Relaxed structures from a DFT study of a single Cu adatom at a B step (with a triangular microfacet), with Mn in every second site of its edge, of Cu(111)

They can include metastable forms and reference structures, such as a clean host or a free molecule. Learned potentials proposed many of the starting structures, and made any amorphous part.

A clean slab (Cu94Mn2), relaxed in r2SCAN+rVV10 with the first 48 atoms held:
96
Lattice="10.0709 0 0 0 11.8092 0 0 0 24.2" pbc="T T F"
Cu -0.001 4.294 2
Cu 2.517 4.294 2
Cu 5.035 4.294 2
Cu 7.552 4.294 2
Cu 1.258 6.441 2.38
Cu 3.776 6.441 2.38
Cu 6.293 6.441 2.38
Cu 8.811 6.441 2.38
Cu -0.001 8.588 2.759
Cu 2.517 8.588 2.759
Cu 5.035 8.588 2.759
Cu 7.552 8.588 2.759
Cu 1.258 10.736 3.139
Cu 3.776 10.736 3.139
Cu 6.293 10.736 3.139
Cu 8.811 10.736 3.139
Cu -0.001 1.074 3.518
Cu 2.517 1.074 3.518
Cu 5.035 1.074 3.518
Cu 7.552 1.074 3.518
Cu 1.258 3.221 3.898
Cu 3.776 3.221 3.898
Cu 6.293 3.221 3.898
Cu 8.811 3.221 3.898
Cu -0.001 5.368 4.277
Cu 2.517 5.368 4.277
Cu 5.035 5.368 4.277
Cu 7.552 5.368 4.277
Cu 1.258 7.515 4.657
Cu 3.776 7.515 4.657
Cu 6.293 7.515 4.657
Cu 8.811 7.515 4.657
Cu -0.001 9.662 5.037
Cu 2.517 9.662 5.037
Cu 5.035 9.662 5.037
Cu 7.552 9.662 5.037
Cu 1.258 0 5.416
Cu 3.776 0 5.416
Cu 6.293 0 5.416
Cu 8.811 0 5.416
Cu -0.001 2.147 5.796
Cu 2.517 2.147 5.796
Cu 5.035 2.147 5.796
Cu 7.552 2.147 5.796
Cu 1.258 4.294 6.175
Cu 3.776 4.294 6.175
Cu 6.293 4.294 6.175
Cu 8.811 4.294 6.175
Cu 2.52 6.452 6.544
Cu 5.032 6.452 6.544
Cu 7.555 6.452 6.544
Cu 10.067 6.452 6.544
Cu 1.258 8.588 6.92
Cu 3.776 8.587 6.926
Cu 6.293 8.588 6.92
Cu 8.811 8.587 6.926
Cu -0.001 10.722 7.309
Cu 2.517 10.722 7.309
Cu 5.035 10.722 7.309
Cu 7.552 10.722 7.309
Cu 1.258 1.066 7.676
Cu 3.776 1.064 7.674
Cu 6.293 1.066 7.676
Cu 8.811 1.065 7.674
Cu 2.52 3.218 8.055
Cu 5.032 3.218 8.055
Cu 7.555 3.218 8.054
Cu 10.067 3.218 8.054
Cu 1.258 5.368 8.387
Cu 3.776 5.398 8.443
Cu 6.293 5.368 8.387
Cu 8.811 5.398 8.443
Cu 0 7.571 8.845
Cu 2.516 7.572 8.845
Cu 5.035 7.572 8.845
Cu 7.552 7.571 8.845
Cu 1.258 9.68 9.215
Cu 3.776 9.676 9.221
Cu 6.293 9.68 9.215
Cu 8.811 9.676 9.221
Cu 2.518 0.001 9.558
Cu 5.033 0.001 9.558
Cu 7.554 0.001 9.558
Cu 10.069 0.001 9.558
Cu 1.258 2.127 9.923
Cu 3.776 2.132 9.925
Cu 6.293 2.127 9.923
Cu 8.811 2.132 9.925
Cu 2.518 4.257 10.305
Cu 5.033 4.257 10.305
Cu 7.553 4.257 10.305
Cu 10.069 4.257 10.305
Cu 1.258 6.35 10.564
Cu 6.293 6.35 10.564
Mn 3.776 6.506 10.831
Mn 8.811 6.505 10.83

A clean slab (Cu94Mn2), relaxed in PBEsol with the first 48 atoms held:
96
Lattice="10.08 0 0 0 11.8198 0 0 0 24.2218" pbc="T T F"
Cu -0.001 4.298 2.002
Cu 2.519 4.298 2.002
Cu 5.039 4.298 2.002
Cu 7.559 4.298 2.002
Cu 1.259 6.447 2.382
Cu 3.779 6.447 2.382
Cu 6.299 6.447 2.382
Cu 8.819 6.447 2.382
Cu -0.001 8.596 2.762
Cu 2.519 8.596 2.762
Cu 5.039 8.596 2.762
Cu 7.559 8.596 2.762
Cu 1.259 10.745 3.142
Cu 3.779 10.745 3.142
Cu 6.299 10.745 3.142
Cu 8.819 10.745 3.142
Cu -0.001 1.075 3.521
Cu 2.519 1.075 3.521
Cu 5.039 1.075 3.521
Cu 7.559 1.075 3.521
Cu 1.259 3.224 3.901
Cu 3.779 3.224 3.901
Cu 6.299 3.224 3.901
Cu 8.819 3.224 3.901
Cu -0.001 5.373 4.281
Cu 2.519 5.373 4.281
Cu 5.039 5.373 4.281
Cu 7.559 5.373 4.281
Cu 1.259 7.522 4.661
Cu 3.779 7.522 4.661
Cu 6.299 7.522 4.661
Cu 8.819 7.522 4.661
Cu -0.001 9.671 5.041
Cu 2.519 9.671 5.041
Cu 5.039 9.671 5.041
Cu 7.559 9.671 5.041
Cu 1.259 0 5.421
Cu 3.779 0 5.421
Cu 6.299 0 5.421
Cu 8.819 0 5.421
Cu -0.001 2.149 5.801
Cu 2.519 2.149 5.801
Cu 5.039 2.149 5.801
Cu 7.559 2.149 5.801
Cu 1.259 4.298 6.181
Cu 3.779 4.298 6.181
Cu 6.299 4.298 6.181
Cu 8.819 4.298 6.181
Cu 2.521 6.458 6.55
Cu 5.037 6.458 6.55
Cu 7.561 6.458 6.55
Cu 10.077 6.458 6.55
Cu 1.259 8.595 6.928
Cu 3.779 8.595 6.934
Cu 6.299 8.595 6.928
Cu 8.819 8.595 6.934
Cu -0.001 10.734 7.312
Cu 2.519 10.734 7.312
Cu 5.039 10.734 7.312
Cu 7.559 10.734 7.312
Cu 1.259 1.068 7.681
Cu 3.779 1.067 7.68
Cu 6.299 1.068 7.681
Cu 8.819 1.067 7.68
Cu 2.521 3.221 8.06
Cu 5.037 3.221 8.06
Cu 7.561 3.221 8.06
Cu 10.077 3.221 8.06
Cu 1.259 5.376 8.398
Cu 3.779 5.401 8.442
Cu 6.299 5.376 8.398
Cu 8.819 5.401 8.442
Cu 2.519 7.58 8.861
Cu 5.039 7.58 8.861
Cu 7.559 7.58 8.861
Cu 10.079 7.58 8.861
Cu 1.259 9.694 9.216
Cu 3.779 9.691 9.224
Cu 6.299 9.694 9.216
Cu 8.819 9.691 9.224
Cu 2.521 0.004 9.563
Cu 5.038 0.004 9.563
Cu 7.561 0.004 9.563
Cu 10.078 0.004 9.563
Cu 1.259 2.13 9.93
Cu 3.779 2.136 9.932
Cu 6.299 2.13 9.93
Cu 8.819 2.136 9.932
Cu 2.521 4.26 10.313
Cu 5.037 4.26 10.313
Cu 7.561 4.26 10.313
Cu 10.077 4.26 10.313
Cu 1.259 6.355 10.581
Cu 6.299 6.355 10.581
Mn 3.779 6.46 10.762
Mn 8.819 6.459 10.762

A clean slab (Cu94Mn2), relaxed in RPBE with the first 48 atoms held:
96
Lattice="10.3891 0 0 0 12.1823 0 0 0 24.9647" pbc="T T F"
Cu -0.001 4.43 2.063
Cu 2.596 4.43 2.063
Cu 5.194 4.43 2.063
Cu 7.791 4.43 2.063
Cu 1.298 6.645 2.455
Cu 3.895 6.645 2.455
Cu 6.492 6.645 2.455
Cu 9.09 6.645 2.455
Cu -0.001 8.86 2.846
Cu 2.596 8.86 2.846
Cu 5.194 8.86 2.846
Cu 7.791 8.86 2.846
Cu 1.298 11.075 3.238
Cu 3.895 11.075 3.238
Cu 6.492 11.075 3.238
Cu 9.09 11.075 3.238
Cu -0.001 1.107 3.629
Cu 2.596 1.107 3.629
Cu 5.194 1.107 3.629
Cu 7.791 1.107 3.629
Cu 1.298 3.322 4.021
Cu 3.895 3.322 4.021
Cu 6.492 3.322 4.021
Cu 9.09 3.322 4.021
Cu -0.001 5.537 4.413
Cu 2.596 5.537 4.413
Cu 5.194 5.537 4.413
Cu 7.791 5.537 4.413
Cu 1.298 7.752 4.804
Cu 3.895 7.752 4.804
Cu 6.492 7.752 4.804
Cu 9.09 7.752 4.804
Cu -0.001 9.967 5.196
Cu 2.596 9.967 5.196
Cu 5.194 9.967 5.196
Cu 7.791 9.967 5.196
Cu 1.298 0 5.587
Cu 3.895 0 5.587
Cu 6.492 0 5.587
Cu 9.09 0 5.587
Cu -0.001 2.215 5.979
Cu 2.596 2.215 5.979
Cu 5.194 2.215 5.979
Cu 7.791 2.215 5.979
Cu 1.298 4.43 6.37
Cu 3.895 4.43 6.37
Cu 6.492 4.43 6.37
Cu 9.09 4.43 6.37
Cu 2.598 6.655 6.747
Cu 5.192 6.655 6.747
Cu 7.793 6.655 6.747
Cu 10.386 6.655 6.747
Cu 1.298 8.856 7.136
Cu 3.895 8.855 7.142
Cu 6.492 8.856 7.136
Cu 9.09 8.855 7.142
Cu -0.001 11.064 7.53
Cu 2.596 11.064 7.53
Cu 5.194 11.064 7.53
Cu 7.791 11.064 7.53
Cu 1.298 1.102 7.912
Cu 3.895 1.102 7.911
Cu 6.492 1.102 7.912
Cu 9.09 1.102 7.911
Cu 2.598 3.322 8.305
Cu 5.192 3.322 8.305
Cu 7.793 3.322 8.305
Cu 10.387 3.322 8.305
Cu 1.298 5.543 8.655
Cu 6.492 5.543 8.655
Cu 3.895 5.566 8.696
Cu 9.09 5.566 8.696
Cu -0.001 7.811 9.131
Cu 2.596 7.811 9.131
Cu 5.194 7.811 9.131
Cu 7.791 7.811 9.131
Cu 1.298 9.993 9.488
Cu 3.895 9.988 9.497
Cu 6.492 9.993 9.488
Cu 9.09 9.988 9.497
Cu 2.598 0.004 9.849
Cu 5.192 0.004 9.849
Cu 7.793 0.004 9.85
Cu 10.387 0.004 9.85
Cu 1.298 2.195 10.23
Cu 3.895 2.201 10.232
Cu 6.492 2.195 10.23
Cu 9.09 2.201 10.232
Cu 2.599 4.389 10.631
Cu 5.191 4.389 10.631
Cu 7.793 4.389 10.631
Cu 10.386 4.389 10.631
Cu 1.298 6.545 10.912
Cu 6.492 6.545 10.912
Mn 3.895 6.656 11.096
Mn 9.09 6.656 11.096
